Relaxed crystal structures

TaRu2Zn (Fm-3m), relaxed in r2SCAN:
{"group": "Fm-3m", "cell": {"a": 6.142}, "sites": [["Ta", "4a", 0, 0, 0], ["Zn", "4b", 0.5, 0.5, 0.5], ["Ru", "8c", 0.25, 0.25, 0.25]]}

Ta3Ru8Al5 (Pm-3m), relaxed in r2SCAN:
{"group": "Pm-3m", "cell": {"a": 6.102}, "sites": [["Ta", "3c", 0, 0.5, 0.5], ["Al", "1a", 0, 0, 0], ["Al", "1b", 0.5, 0.5, 0.5], ["Al", "3d", 0.5, 0, 0], ["Ru", "8g", 0.2471, 0.2471, 0.2471]]}

Ta7Ru16Al9 (Fm-3m), relaxed in r2SCAN:
{"group": "Fm-3m", "cell": {"a": 12.254}, "sites": [["Ta", "4b", 0.5, 0.5, 0.5], ["Ta", "24d", 0, 0.25, 0.25], ["Al", "4a", 0, 0, 0], ["Al", "8c", 0.25, 0.25, 0.25], ["Al", "24e", 0.2482, 0, 0], ["Ru", "32f", 0.1244, 0.1244, 0.1244], ["Ru", "32f", 0.3754, 0.3754, 0.3754]]}

Ta7Ru16Al9 (P4/mmm), relaxed in r2SCAN:
{"group": "P4/mmm", "cell": {"a": 6.123, "c": 12.261}, "sites": [["Ta", "1c", 0.5, 0.5, 0], ["Ta", "4i", 0, 0.5, 0.2479], ["Ta", "1b", 0, 0, 0.5], ["Ta", "1d", 0.5, 0.5, 0.5], ["Al", "1a", 0, 0, 0], ["Al", "2f", 0, 0.5, 0], ["Al", "2e", 0, 0.5, 0.5], ["Al", "2g", 0, 0, 0.2496], ["Al", "2h", 0.5, 0.5, 0.2466], ["Ru", "8r", 0.2474, 0.2474, 0.1229], ["Ru", "8r", 0.2502, 0.2502, 0.3744]]}

Ta7Ru16Al9 (P4/mmm), relaxed in r2SCAN:
{"group": "P4/mmm", "cell": {"a": 4.332, "c": 24.505}, "sites": [["Ta", "2h", 0.5, 0.5, 0.1217], ["Ta", "2g", 0, 0, 0.2477], ["Ta", "2h", 0.5, 0.5, 0.374], ["Ta", "1b", 0, 0, 0.5], ["Al", "1a", 0, 0, 0], ["Al", "1c", 0.5, 0.5, 0], ["Al", "2g", 0, 0, 0.1211], ["Al", "2h", 0.5, 0.5, 0.2482], ["Al", "2g", 0, 0, 0.3741], ["Al", "1d", 0.5, 0.5, 0.5], ["Ru", "4i", 0, 0.5, 0.0602], ["Ru", "4i", 0, 0.5, 0.1861], ["Ru", "4i", 0, 0.5, 0.3116], ["Ru", "4i", 0, 0.5, 0.4372]]}

Ta3Ru8Al5 (I4/mmm), relaxed in r2SCAN:
{"group": "I4/mmm", "cell": {"a": 6.097, "c": 12.229}, "sites": [["Ta", "2b", 0, 0, 0.5], ["Ta", "4d", 0, 0.5, 0.25], ["Al", "2a", 0, 0, 0], ["Al", "4c", 0, 0.5, 0], ["Al", "4e", 0, 0, 0.2539], ["Ru", "16m", 0.2468, 0.2468, 0.1236]]}

Ta3Ru8Al5 (P4/mmm), relaxed in r2SCAN:
{"group": "P4/mmm", "cell": {"a": 4.318, "c": 12.2}, "sites": [["Ta", "2h", 0.5, 0.5, 0.2455], ["Ta", "1b", 0, 0, 0.5], ["Al", "1a", 0, 0, 0], ["Al", "1c", 0.5, 0.5, 0], ["Al", "2g", 0, 0, 0.2444], ["Al", "1d", 0.5, 0.5, 0.5], ["Ru", "4i", 0, 0.5, 0.1212], ["Ru", "4i", 0, 0.5, 0.3738]]}
